Relaxed point defects in ZnTiO3 (R-3)

Each is one defect in a periodic cell, named by the atoms that it adds and removes. Nearby atoms may have rearranged, and its site needn't be the most stable one. Unless it was free, the lattice is the bulk crystal's, which may come from another functional.

One interstitial F atom (FO114Ti38Zn38, charge -1), relaxed in r2SCAN:
191
Lattice="7.6066 10.2472 4.6247 12.6776 -1.4639 -4.6247 -5.0711 11.7111 -4.6247" pbc="T T T"
O 8.591 11.81 -8.152
O 8.478 8.628 -8.147
O 5.78 10.338 -8.145
Zn 7.613 10.255 -7.321
Zn 7.605 7.321 -6.551
Zn 5.071 11.707 -6.568
Zn 10.145 11.703 -6.553
O 11.647 5.756 -5.783
O 9.273 4.546 -5.727
O 6.618 5.767 -5.725
O 4.366 7.249 -5.725
O 9.429 7.25 -5.722
O 1.683 8.942 -5.725
O 6.748 8.947 -5.716
O 11.83 8.938 -5.719
O 4.089 10.155 -5.728
O 9.159 10.152 -5.721
O 1.836 11.633 -5.725
O 6.903 11.629 -5.719
O 11.977 11.638 -5.719
O 4.22 13.333 -5.732
O 9.285 13.31 -5.704
O 6.615 14.532 -5.722
O 11.67 14.564 -5.73
O 9.297 15.923 -5.556
O 11.987 17.663 -5.563
Ti 10.143 17.565 -5.006
Ti 7.595 4.388 -4.909
Ti 12.672 4.424 -4.946
Ti 0.004 8.782 -4.899
Ti 5.066 8.782 -4.898
Ti 10.146 8.78 -4.9
Ti 2.541 13.166 -4.908
Ti 7.601 13.162 -4.895
Ti 12.658 13.187 -4.908
Ti 5.066 5.86 -4.351
Ti 10.129 5.853 -4.353
Ti 2.534 10.244 -4.351
Ti 12.677 1.488 -4.342
Ti 7.602 10.235 -4.343
Ti 12.698 10.237 -4.341
Ti -2.523 10.25 -4.342
Ti 5.075 14.64 -4.35
Ti 10.112 14.651 -4.303
Ti 12.685 19 -4.302
O 13.37 5.763 -3.689
O 8.584 0.079 -3.531
O 10.995 1.304 -3.531
O 8.297 3 -3.529
O 13.377 3.03 -3.522
O 6.052 4.486 -3.534
O 11.097 4.467 -3.545
O 3.389 5.699 -3.525
O 8.452 5.691 -3.532
O 0.704 7.393 -3.525
O 5.768 7.392 -3.523
O 10.826 7.391 -3.527
O -1.546 8.873 -3.525
O 3.514 8.872 -3.524
O 8.588 8.866 -3.518
O 13.684 8.861 -3.52
O 0.857 10.085 -3.523
O 5.921 10.08 -3.524
O 11.002 10.08 -3.528
O -1.831 11.788 -3.518
O 3.233 11.783 -3.534
O 8.304 11.767 -3.522
O 13.379 11.786 -3.531
O 11.134 13.25 -3.522
O 0.986 13.259 -3.531
O 6.042 13.255 -3.527
O 8.447 14.425 -3.465
O -1.671 14.463 -3.527
O 3.393 14.471 -3.529
O 13.526 14.486 -3.532
O 5.781 16.177 -3.533
O 10.844 16.189 -3.531
O 15.927 16.172 -3.528
O 8.6 17.65 -3.53
O 13.711 17.67 -3.466
O 10.987 18.86 -3.531
Zn 5.075 2.931 -2.7
Zn 10.128 2.919 -2.695
Zn 15.21 2.897 -2.664
Zn -2.534 7.321 -2.696
Zn 2.536 7.324 -2.659
Zn 7.604 7.315 -2.681
Zn 12.656 7.337 -2.663
Zn 0.002 11.715 -2.681
Zn 5.067 11.713 -2.697
Zn 10.144 11.707 -2.694
Zn 15.211 11.723 -2.697
Zn 2.542 16.099 -2.699
Zn 7.613 16.1 -2.702
Zn 12.679 16.114 -2.7
Zn 10.139 20.485 -2.697
F 15.216 5.841 -2.313
Zn 12.648 4.373 -1.961
Zn 15.224 8.813 -1.96
Zn 0.022 17.548 -1.961
Zn 10.14 17.567 -1.968
Zn 5.066 0.001 -1.93
Zn 2.536 4.4 -1.926
Zn 7.609 4.394 -1.932
Zn 0.004 8.777 -1.925
Zn 5.065 8.787 -1.924
Zn 10.136 8.788 -1.931
Zn 2.533 13.182 -1.932
Zn 7.611 13.176 -1.927
Zn 12.67 13.173 -1.945
Zn 17.744 13.168 -1.936
Zn 5.076 17.576 -1.945
O 4.406 4.282 -1.162
O 4.232 10.458 -1.156
O 4.219 1.614 -1.098
O 1.558 2.849 -1.094
O 6.638 2.829 -1.103
O -0.708 4.303 -1.105
O 9.448 4.32 -1.099
O 1.69 6.027 -1.097
O 6.77 6.021 -1.104
O 11.848 6.03 -1.105
O 4.078 7.237 -1.095
O 9.161 7.233 -1.095
O 1.837 8.699 -1.094
O 6.897 8.709 -1.092
O 11.956 8.725 -1.08
O 17.053 8.682 -1.102
O 9.285 10.415 -1.095
O 14.351 10.422 -1.098
O 1.545 11.637 -1.103
O 6.637 11.631 -1.096
O 11.691 11.627 -1.095
O 16.766 11.614 -1.098
O 4.374 13.119 -1.104
O 9.446 13.103 -1.091
O 14.507 13.098 -1.108
O 1.675 14.808 -1.099
O 6.757 14.807 -1.1
O 11.821 14.804 -1.104
O 4.091 16.021 -1.108
O 9.164 16.016 -1.102
O 1.853 17.496 -1.098
O 6.911 17.496 -1.104
O 4.227 19.196 -1.094
O 6.626 20.403 -1.093
O 14.212 7.401 -0.942
Ti 2.538 1.471 -0.275
Ti 5.045 5.836 -0.324
Ti 10.161 5.867 -0.286
Ti 2.565 10.237 -0.319
Ti 7.603 10.245 -0.273
Ti 17.751 10.226 -0.283
Ti 12.671 10.256 -0.272
Ti 10.144 14.644 -0.275
Ti 5.075 14.652 -0.284
Ti 2.55 19.033 -0.271
Ti 5.079 2.919 0.27
Ti 7.588 7.308 0.285
Ti 12.704 7.338 0.319
Ti 5.077 11.723 0.272
Ti 10.136 11.72 0.282
Ti 15.212 11.704 0.274
Ti 2.532 16.108 0.273
Ti 7.611 16.106 0.272
Ti 2.534 7.319 0.38
O 3.537 5.767 0.93
O 3.372 8.962 0.943
O 5.793 4.45 1.078
O 8.589 5.943 1.094
O 5.901 7.141 1.104
O 10.98 7.155 1.102
O 8.302 8.854 1.099
O 11.113 10.346 1.103
O 6.061 10.351 1.099
O 3.393 11.578 1.08
O 8.458 11.553 1.108
O 13.529 11.562 1.097
O 5.775 13.258 1.093
O 10.841 13.255 1.099
O 3.52 14.735 1.095
O 8.589 14.733 1.101
O 5.929 15.942 1.089
O 13.345 8.892 1.157
Zn 10.142 8.783 1.931
Zn 7.605 13.183 1.942
Zn 5.1 8.792 1.964
Zn 7.621 10.255 2.699
O 6.653 8.708 3.546
O 9.452 10.176 3.529
O 6.755 11.873 3.53

One interstitial F atom (FO114Ti38Zn38, atomic moments summing to 0.9 μB), loosely relaxed in r2SCAN:
191
Lattice="7.6066 10.2472 4.6247 12.6776 -1.4639 -4.6247 -5.0711 11.7111 -4.6247" pbc="T T T"
O 8.603 11.823 -8.152
O 8.478 8.627 -8.145
O 5.789 10.352 -8.137
Zn 7.625 10.262 -7.322
Zn 7.603 7.327 -6.55
Zn 5.075 11.703 -6.565
Zn 10.147 11.694 -6.561
O 11.645 5.762 -5.786
O 9.272 4.551 -5.732
O 6.614 5.77 -5.737
O 4.369 7.253 -5.726
O 9.427 7.255 -5.723
O 11.826 8.947 -5.718
O 1.69 8.951 -5.712
O 6.756 8.957 -5.712
O 4.094 10.155 -5.721
O 9.159 10.163 -5.721
O 1.848 11.629 -5.721
O 6.916 11.643 -5.727
O 11.981 11.649 -5.733
O 4.233 13.329 -5.733
O 9.31 13.352 -5.735
O 6.602 14.526 -5.737
O 11.638 14.595 -5.731
O 9.033 15.978 -5.316
Ti 12.662 4.427 -4.956
Ti 7.591 4.39 -4.916
Ti 0.005 8.786 -4.895
Ti 5.075 8.785 -4.894
Ti 10.141 8.784 -4.899
Ti 2.563 13.162 -4.908
Ti 7.614 13.177 -4.923
Ti 12.698 13.175 -4.924
Ti 10.152 17.624 -4.917
Ti 5.062 5.862 -4.351
Ti 10.115 5.859 -4.362
Ti 12.686 10.241 -4.353
Ti 5.089 14.644 -4.351
Ti 12.687 1.49 -4.345
Ti 2.541 10.24 -4.339
Ti -2.523 10.255 -4.342
Ti 7.605 10.254 -4.343
Ti 10.196 14.605 -4.301
Ti 12.709 19.028 -4.316
O 13.376 5.785 -3.682
O 13.38 11.805 -3.557
O 13.525 14.483 -3.554
O 10.869 16.182 -3.551
O 8.589 0.089 -3.531
O 11.007 1.317 -3.534
O 8.294 3.006 -3.536
O 13.388 3.046 -3.507
O 6.052 4.485 -3.544
O 11.095 4.47 -3.549
O 3.385 5.7 -3.527
O 8.448 5.695 -3.535
O 0.706 7.391 -3.523
O 5.77 7.394 -3.524
O 10.816 7.397 -3.532
O -1.543 8.878 -3.524
O 3.523 8.872 -3.516
O 8.586 8.882 -3.519
O 13.665 8.882 -3.513
O 0.86 10.081 -3.513
O 5.928 10.092 -3.523
O 11.001 10.085 -3.53
O -1.827 11.789 -3.52
O 3.25 11.78 -3.522
O 8.314 11.803 -3.532
O 11.137 13.236 -3.503
O 1.005 13.254 -3.532
O 6.072 13.268 -3.525
O -1.639 14.437 -3.547
O 3.41 14.466 -3.532
O 8.465 14.484 -3.515
O 5.792 16.183 -3.534
O 15.927 16.175 -3.528
O 8.608 17.708 -3.476
O 13.699 17.672 -3.485
O 10.993 18.876 -3.536
Zn 15.238 2.838 -2.752
Zn 5.073 2.927 -2.714
Zn 10.116 2.917 -2.703
Zn -2.529 7.326 -2.704
Zn 7.606 7.321 -2.683
Zn 12.648 7.357 -2.675
Zn 0.014 11.716 -2.697
Zn 5.079 11.718 -2.69
Zn 10.134 11.683 -2.677
Zn 15.209 11.72 -2.699
Zn 2.557 16.092 -2.705
Zn 7.617 16.126 -2.683
Zn 12.694 16.111 -2.693
Zn 10.142 20.497 -2.684
Zn 2.535 7.326 -2.647
F 15.093 5.354 -2.161
Zn 12.563 4.403 -2.008
Zn 0.022 17.576 -1.965
Zn 5.085 -0.003 -1.936
Zn 2.56 4.403 -1.934
Zn 7.613 4.394 -1.942
Zn 0.006 8.782 -1.921
Zn 5.061 8.784 -1.922
Zn 10.134 8.782 -1.927
Zn 15.229 8.814 -1.935
Zn 2.546 13.157 -1.937
Zn 7.588 13.166 -1.93
Zn 12.672 13.175 -1.932
Zn 17.743 13.175 -1.94
Zn 5.078 17.574 -1.937
Zn 10.145 17.572 -1.923
O 4.428 4.278 -1.18
O 4.232 1.611 -1.117
O 6.658 2.822 -1.108
O 1.573 2.86 -1.091
O -0.703 4.312 -1.107
O 9.454 4.324 -1.1
O 1.686 6.014 -1.093
O 6.792 6.024 -1.112
O 11.828 6.058 -1.106
O 4.078 7.242 -1.085
O 9.161 7.24 -1.094
O 1.84 8.687 -1.079
O 6.896 8.707 -1.091
O 11.968 8.728 -1.091
O 17.068 8.714 -1.095
O 4.213 10.411 -1.092
O 9.278 10.413 -1.099
O 14.352 10.429 -1.105
O 1.554 11.612 -1.098
O 6.619 11.618 -1.098
O 11.684 11.629 -1.104
O 16.768 11.625 -1.099
O 4.371 13.097 -1.101
O 9.426 13.108 -1.109
O 14.506 13.102 -1.117
O 1.676 14.802 -1.123
O 6.754 14.801 -1.106
O 11.816 14.807 -1.108
O 4.088 16.015 -1.11
O 9.158 16.017 -1.106
O 1.846 17.5 -1.097
O 6.908 17.495 -1.096
O 4.23 19.196 -1.095
O 6.634 20.407 -1.093
O 17.015 6.03 -0.997
O 14.232 7.348 -0.994
Ti 2.555 1.471 -0.291
Ti 5.067 5.837 -0.349
Ti 10.147 5.871 -0.281
Ti 2.536 10.215 -0.281
Ti 7.595 10.239 -0.271
Ti 12.671 10.266 -0.277
Ti 17.763 10.251 -0.281
Ti 5.075 14.638 -0.284
Ti 10.136 14.638 -0.28
Ti 2.555 19.038 -0.275
Ti 5.118 2.915 0.251
Ti 7.593 7.31 0.288
Ti 12.681 7.349 0.311
Ti 5.061 11.708 0.284
Ti 10.128 11.713 0.279
Ti 15.217 11.706 0.271
Ti 2.545 16.118 0.27
Ti 7.61 16.107 0.278
Ti 2.523 7.264 0.398
O 3.571 5.742 0.897
O 5.81 4.446 1.068
O 8.595 5.947 1.101
O 5.906 7.141 1.103
O 10.986 7.164 1.109
O 3.254 8.854 1.097
O 8.302 8.855 1.099
O 13.359 8.894 1.131
O 6.051 10.337 1.105
O 11.111 10.345 1.092
O 3.386 11.548 1.109
O 8.452 11.552 1.105
O 13.529 11.561 1.089
O 5.768 13.25 1.093
O 10.835 13.253 1.082
O 3.513 14.729 1.084
O 8.587 14.73 1.095
O 5.922 15.935 1.086
Zn 10.141 8.789 1.938
Zn 7.605 13.185 1.939
Zn 5.083 8.788 1.963
Zn 7.623 10.261 2.695
O 6.658 8.717 3.549
O 9.456 10.175 3.526
O 6.771 11.886 3.531

One interstitial F atom (FO114Ti38Zn38, charge +2, atomic moments summing to 0.9 μB), relaxed in r2SCAN:
191
Lattice="7.6066 10.2472 4.6247 12.6776 -1.4639 -4.6247 -5.0711 11.7111 -4.6247" pbc="T T T"
O 8.474 8.615 -8.155
O 8.596 11.792 -8.152
O 5.778 10.33 -8.138
Zn 7.618 10.237 -7.323
Zn 7.597 7.319 -6.582
Zn 10.151 11.733 -6.57
Zn 5.082 11.674 -6.545
O 11.85 5.742 -5.756
O 9.48 7.266 -5.774
O 11.845 8.976 -5.754
O 6.609 14.566 -5.754
O 6.676 5.771 -5.688
O 4.404 7.237 -5.719
O 1.701 8.94 -5.735
O 6.775 8.944 -5.717
O 4.096 10.142 -5.717
O 9.169 10.182 -5.74
O 1.84 11.621 -5.723
O 6.916 11.638 -5.719
O 11.985 11.65 -5.724
O 4.226 13.3 -5.698
O 9.289 13.353 -5.729
O 11.703 14.562 -5.724
O 9.479 16.031 -5.724
O 9.322 4.561 -5.619
Ti 7.562 4.312 -4.921
Ti 12.887 4.292 -4.934
Ti 0.012 8.786 -4.94
Ti 5.089 8.786 -4.898
Ti 10.19 8.882 -4.892
Ti 2.541 13.137 -4.88
Ti 7.609 13.19 -4.913
Ti 12.675 13.186 -4.91
Ti 10.153 17.584 -4.897
Ti 10.335 5.973 -4.745
Ti 12.68 1.424 -4.355
Ti -2.532 10.269 -4.367
Ti 7.61 10.266 -4.352
Ti 12.722 10.271 -4.352
Ti 5.091 5.87 -4.349
Ti 2.546 10.237 -4.345
Ti 5.062 14.646 -4.31
Ti 10.146 14.65 -4.338
Ti 12.686 19.034 -4.329
O 10.969 7.43 -3.659
O 13.434 2.991 -3.555
F 11.24 4.334 -3.625
O 13.55 5.646 -3.556
O 5.771 16.2 -3.559
O 8.58 17.658 -3.55
O 8.6 0.088 -3.507
O 11.007 1.308 -3.526
O 8.317 3.03 -3.532
O 6.097 4.474 -3.522
O 3.42 5.688 -3.535
O 0.726 7.4 -3.548
O 5.761 7.403 -3.51
O -1.519 8.895 -3.54
O 3.531 8.87 -3.516
O 8.623 8.88 -3.53
O 13.677 8.888 -3.525
O 0.86 10.089 -3.537
O 5.942 10.086 -3.517
O 11.005 10.106 -3.544
O -1.829 11.789 -3.535
O 3.246 11.771 -3.52
O 8.313 11.8 -3.536
O 13.395 11.796 -3.523
O 0.993 13.255 -3.512
O 6.066 13.271 -3.525
O 11.13 13.267 -3.531
O -1.675 14.469 -3.525
O 3.388 14.466 -3.501
O 8.456 14.493 -3.539
O 13.533 14.48 -3.522
O 10.845 16.186 -3.518
O 15.889 16.181 -3.514
O 13.665 17.656 -3.517
O 10.994 18.872 -3.52
O 8.247 5.821 -3.364
Zn -2.536 7.338 -2.995
O 9.54 5.76 -2.948
Zn 5.086 2.91 -2.69
Zn 15.255 2.923 -2.68
Zn 2.562 7.311 -2.709
Zn 12.727 7.308 -2.705
Zn -0.002 11.723 -2.701
Zn 5.087 11.724 -2.686
Zn 10.134 11.728 -2.691
Zn 15.238 11.713 -2.694
Zn 2.537 16.105 -2.683
Zn 7.601 16.119 -2.704
Zn 12.684 16.104 -2.695
Zn 10.134 20.484 -2.684
Zn 10.08 2.828 -2.599
Zn 7.495 7.551 -2.546
Zn 2.606 4.335 -1.979
Zn 0.063 8.83 -1.992
Zn 12.655 13.166 -1.96
Zn 5.075 17.57 -1.982
Zn 5.074 0.001 -1.942
Zn 12.745 4.378 -1.87
Zn 5.018 8.821 -1.913
Zn 10.154 8.816 -1.926
Zn 15.225 8.796 -1.921
Zn 2.548 13.182 -1.927
Zn 7.615 13.191 -1.936
Zn 17.778 13.192 -1.932
Zn 0.01 17.586 -1.914
Zn 10.165 17.568 -1.94
Zn 7.485 4.369 -1.804
O 11.798 6.001 -1.167
O 4.228 1.627 -1.104
O 1.571 2.833 -1.109
O 6.612 2.79 -1.087
O -0.657 4.312 -1.12
O 4.41 4.314 -1.095
O 9.368 4.262 -1.061
O 1.789 5.986 -1.149
O 16.904 6.035 -1.083
O 4.101 7.247 -1.074
O 14.226 7.225 -1.123
O 1.862 8.713 -1.086
O 11.984 8.712 -1.124
O 17.053 8.718 -1.086
O 4.22 10.446 -1.092
O 9.281 10.429 -1.1
O 14.38 10.42 -1.084
O 1.562 11.636 -1.095
O 6.63 11.645 -1.09
O 11.699 11.616 -1.11
O 16.778 11.636 -1.085
O 4.378 13.117 -1.093
O 9.458 13.111 -1.11
O 14.503 13.088 -1.123
O 1.694 14.805 -1.086
O 6.764 14.816 -1.106
O 11.859 14.806 -1.107
O 4.104 16.031 -1.084
O 9.179 16.023 -1.108
O 1.842 17.492 -1.095
O 6.905 17.495 -1.109
O 4.226 19.182 -1.096
O 6.628 20.405 -1.128
O 6.747 6.053 -1.042
O 9.13 7.336 -1.025
O 6.851 8.746 -1.042
Ti 10.109 5.872 -0.359
Ti 2.552 1.468 -0.289
Ti 12.68 10.244 -0.287
Ti 2.546 10.268 -0.272
Ti 7.608 10.287 -0.253
Ti 17.757 10.25 -0.276
Ti 5.083 14.647 -0.285
Ti 10.168 14.646 -0.301
Ti 2.539 19.036 -0.29
Ti 5.067 5.856 -0.245
Ti 5.081 2.921 0.293
Ti 12.67 7.319 0.259
Ti 2.589 7.362 0.293
Ti 5.08 11.733 0.292
Ti 10.155 11.715 0.27
Ti 15.229 11.682 0.295
Ti 2.528 16.089 0.273
Ti 7.644 16.102 0.262
Ti 7.599 7.34 0.353
O 5.777 4.46 1.108
O 8.589 5.94 1.095
O 3.527 5.955 1.111
O 10.982 7.146 1.052
O 13.376 8.846 1.082
O 3.251 8.88 1.121
O 8.3 8.889 1.141
O 11.134 10.337 1.086
O 6.058 10.367 1.12
O 13.543 11.543 1.097
O 3.395 11.558 1.107
O 8.474 11.57 1.097
O 5.782 13.27 1.106
O 10.873 13.253 1.084
O 3.536 14.748 1.121
O 8.618 14.731 1.08
O 5.952 15.936 1.112
O 5.914 7.168 1.151
Zn 10.153 8.776 1.917
Zn 7.622 13.191 1.922
Zn 5.087 8.812 1.962
Zn 7.624 10.251 2.701
O 6.629 8.708 3.544
O 9.455 10.171 3.524
O 6.767 11.874 3.536

One interstitial Ni atom (NiO48Ti16Zn16, charge +2, atomic moments summing to 1.9 μB), loosely relaxed in r2SCAN:
81
Lattice="-5.0711 -8.7833 0 -10.1421 0 0 -5.0711 -2.9278 -9.2494" pbc="T T T"
Ti -10.15 -5.85 -9.124
Ti -15.213 -8.788 -8.956
Ti -10.159 -8.807 -9.008
Ti -12.691 -4.369 -9.012
Ti -7.583 -4.396 -9.011
O -9.153 -10.146 -8.175
O -16.905 -8.948 -8.155
O -11.832 -8.934 -8.188
O -14.517 -7.239 -8.154
O -6.634 -5.778 -8.189
O -14.355 -4.568 -8.176
O -11.969 -2.855 -8.188
O -6.928 -2.854 -8.175
O -14.227 -10.164 -8.148
O -9.444 -7.281 -8.074
O -11.734 -5.754 -8.072
O -9.261 -4.533 -8.073
Zn -5.075 -2.928 -7.55
Zn -12.697 -7.348 -7.285
Zn -7.577 -7.318 -7.29
Zn -10.161 -2.907 -7.288
Zn -12.705 -10.252 -6.588
Zn -17.728 -10.224 -6.594
Zn -15.192 -5.881 -6.59
Zn -10.137 -5.859 -6.326
O -10.839 -10.289 -5.803
O -5.95 -4.254 -5.804
O -13.619 -3.034 -5.805
O -15.908 -10.332 -5.724
O -13.519 -8.622 -5.723
O -8.45 -8.637 -5.69
O -16.198 -7.406 -5.729
O -11.13 -7.424 -5.702
O -13.385 -5.932 -5.69
O -8.284 -5.933 -5.702
O -10.999 -4.218 -5.701
O -8.577 -3.009 -5.689
Ti -15.212 -8.783 -4.922
Ti -10.124 -8.763 -4.87
Ti -12.663 -4.418 -4.866
Ti -7.628 -4.39 -4.866
Ti -5.061 -2.937 -4.753
Ti -12.68 -7.343 -4.328
Ti -7.586 -7.322 -4.329
Ti -10.147 -2.919 -4.327
O -11.68 -8.711 -3.507
O -6.602 -8.685 -3.522
O -14.355 -7.506 -3.525
O -9.288 -7.494 -3.524
O -11.981 -5.78 -3.523
O -6.901 -5.772 -3.511
O -9.146 -4.305 -3.517
O -4.148 -4.259 -3.542
O -11.836 -3.099 -3.509
O -6.676 -3.066 -3.546
O -4.382 -1.473 -3.547
O -9.46 -1.385 -3.524
Zn -10.139 -5.86 -2.679
Zn -5.058 -5.894 -2.73
Zn -7.639 -1.465 -2.735
Zn -2.511 -1.439 -2.738
Ni -5.07 -2.93 -2.314
Zn -15.214 -8.784 -1.949
Zn -10.154 -8.749 -1.898
Zn -12.643 -4.394 -1.892
Zn -7.629 -4.42 -1.891
O -13.373 -8.863 -1.104
O -8.311 -8.871 -1.118
O -10.998 -7.137 -1.103
O -5.923 -7.15 -1.104
O -8.609 -5.958 -1.106
O -13.673 -5.931 -1.121
O -10.822 -4.475 -1.105
O -5.758 -4.387 -1.081
O -8.446 -2.761 -1.119
O -3.465 -2.792 -1.081
O -11.137 -1.554 -1.11
O -5.992 -1.601 -1.086
Ti -12.674 -7.299 -0.3
Ti -7.626 -7.321 -0.3
Ti -10.135 -2.94 -0.301

One interstitial Ni atom (NiO48Ti16Zn16, charge +4), loosely relaxed in r2SCAN:
81
Lattice="-5.0711 -8.7833 0 -10.1421 0 0 -5.0711 -2.9278 -9.2494" pbc="T T T"
Ti -10.156 -5.859 -9.068
Ti -10.096 -8.866 -9.012
Ti -12.779 -4.407 -9.012
Ti -7.579 -4.31 -9.009
Ti -15.224 -8.787 -8.947
O -11.813 -8.905 -8.236
O -6.681 -5.769 -8.23
O -14.386 -4.577 -8.15
O -11.964 -2.898 -8.233
O -9.15 -10.173 -8.148
O -14.212 -10.148 -8.143
O -16.911 -8.979 -8.146
O -9.427 -7.289 -8.112
O -14.552 -7.23 -8.144
O -11.75 -5.772 -8.1
O -9.279 -4.518 -8.106
O -6.925 -2.832 -8.149
Zn -5.083 -2.937 -7.561
Zn -12.716 -7.369 -7.309
Zn -7.566 -7.319 -7.312
Zn -10.178 -2.887 -7.308
Zn -17.733 -10.202 -6.574
Zn -12.742 -10.249 -6.574
Zn -15.198 -5.903 -6.571
Zn -10.153 -5.851 -6.32
O -10.883 -10.28 -5.77
O -5.956 -4.269 -5.778
O -13.628 -3.014 -5.782
O -15.897 -10.341 -5.739
O -13.538 -8.591 -5.736
O -16.238 -7.423 -5.739
O -11.16 -7.398 -5.736
O -8.309 -5.954 -5.735
O -10.992 -4.212 -5.731
O -8.556 -3.018 -5.656
O -8.495 -8.665 -5.649
O -13.417 -5.889 -5.646
Ti -15.227 -8.786 -4.936
Ti -10.211 -8.699 -4.87
Ti -7.653 -4.475 -4.876
Ti -12.599 -4.38 -4.869
Ti -5.082 -2.924 -4.815
Ti -7.611 -7.382 -4.335
Ti -12.744 -7.297 -4.333
Ti -10.105 -2.903 -4.333
O -11.703 -8.674 -3.535
O -6.614 -8.704 -3.521
O -14.388 -7.501 -3.52
O -9.326 -7.517 -3.516
O -6.941 -5.79 -3.54
O -12.008 -5.744 -3.515
O -9.129 -4.311 -3.512
O -11.822 -3.105 -3.539
O -9.462 -1.372 -3.525
O -4.253 -4.2 -3.433
O -6.601 -3.012 -3.43
O -4.398 -1.574 -3.43
Zn -10.157 -5.86 -2.682
Zn -5.121 -5.912 -2.737
Zn -2.483 -1.47 -2.733
Zn -7.649 -1.406 -2.738
Ni -5.081 -2.931 -2.316
Zn -15.226 -8.783 -1.951
Zn -10.114 -8.732 -1.893
Zn -12.658 -4.45 -1.893
Zn -7.681 -4.388 -1.903
O -5.766 -4.286 -1.202
O -3.563 -2.846 -1.201
O -5.91 -1.661 -1.198
O -13.371 -8.9 -1.118
O -8.293 -8.852 -1.094
O -10.991 -7.144 -1.11
O -5.912 -7.125 -1.12
O -13.673 -5.967 -1.096
O -8.623 -5.94 -1.115
O -10.845 -4.489 -1.108
O -8.485 -2.755 -1.094
O -11.176 -1.549 -1.12
Ti -12.637 -7.345 -0.299
Ti -7.624 -7.259 -0.301
Ti -10.199 -2.96 -0.3

One interstitial Ni atom (NiO48Ti16Zn16), loosely relaxed in r2SCAN:
81
Lattice="-5.0711 -8.7833 0 -10.1421 0 0 -5.0711 -2.9278 -9.2494" pbc="T T T"
Ti -10.116 -8.761 -8.957
Ti -12.691 -4.357 -8.968
Ti -7.592 -4.345 -8.985
Ti -15.196 -8.791 -8.895
O -9.145 -10.15 -8.163
O -16.923 -8.945 -8.159
O -11.699 -5.748 -8.169
O -6.624 -5.737 -8.166
O -14.362 -4.521 -8.154
O -9.278 -4.525 -8.157
O -11.966 -2.832 -8.166
O -6.887 -2.824 -8.155
O -14.22 -10.16 -8.085
O -11.793 -8.905 -8.146
O -14.532 -7.202 -8.13
O -9.426 -7.208 -8.138
Zn -7.594 -7.303 -7.374
Zn -12.685 -7.293 -7.334
Zn -10.139 -2.925 -7.306
Zn -5.062 -2.902 -7.314
Zn -17.735 -10.247 -6.596
Zn -12.669 -10.244 -6.562
Zn -15.232 -5.837 -6.557
Zn -10.148 -5.85 -6.562
O -8.475 -8.646 -5.775
O -16.172 -7.474 -5.825
O -8.307 -5.933 -5.768
O -5.926 -4.188 -5.766
O -8.578 -3.019 -5.756
O -15.906 -10.345 -5.743
O -10.854 -10.296 -5.713
O -13.513 -8.616 -5.738
O -11.128 -7.387 -5.732
O -13.397 -5.916 -5.747
O -11.018 -4.231 -5.745
O -13.669 -2.988 -5.736
Ti -15.206 -8.804 -4.928
Ti -10.137 -8.753 -4.903
Ti -12.699 -4.378 -4.927
Ti -7.615 -4.395 -4.943
Ti -7.581 -7.389 -4.478
Ti -12.695 -7.33 -4.392
Ti -10.15 -2.938 -4.365
Ti -5.075 -2.908 -4.37
O -6.666 -5.846 -3.766
O -6.599 -8.732 -3.573
O -12.066 -5.762 -3.557
O -9.187 -4.341 -3.611
O -9.43 -1.407 -3.551
O -11.687 -8.656 -3.529
O -14.355 -7.515 -3.547
O -9.278 -7.499 -3.529
O -4.094 -4.267 -3.536
O -11.828 -3.089 -3.532
O -6.776 -3.072 -3.54
O -4.377 -1.383 -3.536
Zn -4.985 -5.864 -2.681
Zn -10.367 -5.774 -2.671
Zn -7.615 -1.38 -2.729
Zn -2.541 -1.443 -2.709
Ni -8.027 -6.108 -2.55
Zn -15.211 -8.772 -1.955
Zn -10.128 -8.763 -1.935
Zn -12.717 -4.316 -1.935
Zn -7.388 -4.044 -1.841
O -13.365 -8.829 -1.115
O -8.302 -8.832 -1.09
O -10.975 -7.128 -1.107
O -5.85 -7.139 -1.075
O -13.626 -5.909 -1.117
O -10.868 -4.442 -1.099
O -5.656 -4.433 -1.089
O -8.491 -2.687 -1.096
O -3.377 -2.705 -1.105
O -11.122 -1.525 -1.106
O -6.057 -1.542 -1.119
O -8.633 -5.88 -0.883
Ti -12.667 -7.288 -0.299
Ti -7.561 -7.299 -0.264
Ti -10.17 -2.916 -0.273
Ti -5.038 -2.865 -0.247
